Relaxed point defects in CdZn4O5 (Cmc21)

Each is one defect in a periodic cell, named by the atoms that it adds and removes. Nearby atoms may have rearranged, and its site needn't be the most stable one. Unless it was free, the lattice is the bulk crystal's, which may come from another functional.

O in place of one Cd atom (Cd7O41Zn32, charge +2), relaxed in r2SCAN:
80
Lattice="-8.3392 -2.8587 5.27 8.3392 2.8587 5.27 -8.3392 8.576 0" pbc="T T T"
O -6.469 7.686 1.94
O -3.349 1.955 1.977
O -5.001 4.805 2.002
O -1.858 4.816 1.979
O -10.212 7.687 1.95
O -3.341 7.674 1.987
O -8.344 4.577 2.226
O 0.007 1.733 2.497
Zn -4.914 0.935 2.631
Zn -1.766 0.961 2.57
Zn 1.778 0.956 2.569
Zn -6.582 3.806 2.64
Zn -11.746 6.681 2.623
Zn -4.939 6.683 2.628
Zn -1.774 6.677 2.641
Cd -8.337 6.762 2.582
Zn -3.417 3.804 2.655
Cd 0.003 3.902 2.661
O -6.434 -1.955 4.553
O -4.964 0.914 4.616
O -1.913 0.858 4.558
O 1.958 0.866 4.556
O -6.496 3.749 4.62
O -13.354 3.796 4.635
O -10.204 3.752 4.618
O -3.358 3.774 4.635
O 3.358 3.789 4.637
O -11.691 6.636 4.614
O -4.983 6.642 4.618
O -1.886 6.609 4.611
O 1.854 6.61 4.612
O -3.3 9.525 4.636
O -8.339 6.891 4.821
O 0.007 9.698 4.842
O -8.349 1.048 4.867
O -0.005 4.01 4.919
Cd 0.018 1.769 5.046
Cd -8.348 4.735 5.239
Zn -14.954 4.847 5.239
Zn -4.973 -0.956 5.264
Zn -6.429 1.947 5.308
Zn -3.368 1.907 5.288
Zn 3.426 1.922 5.276
Zn -10.258 1.956 5.314
Zn -11.762 4.783 5.272
Zn -4.938 4.785 5.274
Zn -1.794 4.775 5.285
Zn 1.783 4.775 5.286
Zn 4.987 4.774 5.271
Cd -0.018 7.535 5.253
Zn -10.118 7.625 5.275
Zn -6.564 7.63 5.27
Zn 3.357 7.647 5.29
Zn -3.4 7.655 5.277
Zn -1.706 10.564 5.255
O -8.34 -0.199 5.374
O -4.979 -0.908 7.245
O -6.478 1.957 7.246
O -10.206 7.684 7.24
O -6.464 7.677 7.235
O 0.002 1.641 7.288
O -3.33 1.932 7.264
O 3.326 1.936 7.252
O -5.004 4.806 7.258
O -1.866 4.803 7.28
O 1.86 4.806 7.28
O -3.342 7.661 7.263
O -8.345 4.566 7.473
Cd -0.002 3.777 7.651
Zn -4.92 0.944 7.929
Zn -1.709 0.962 7.934
Zn 1.716 0.958 7.919
Zn -6.576 3.818 7.913
Zn -3.426 3.792 7.909
Zn -11.738 6.683 7.926
Zn -4.932 6.675 7.922
Zn -1.768 6.664 7.906
Cd -8.335 6.751 7.871
O -1.892 0.906 9.837
O -3.392 3.786 9.893
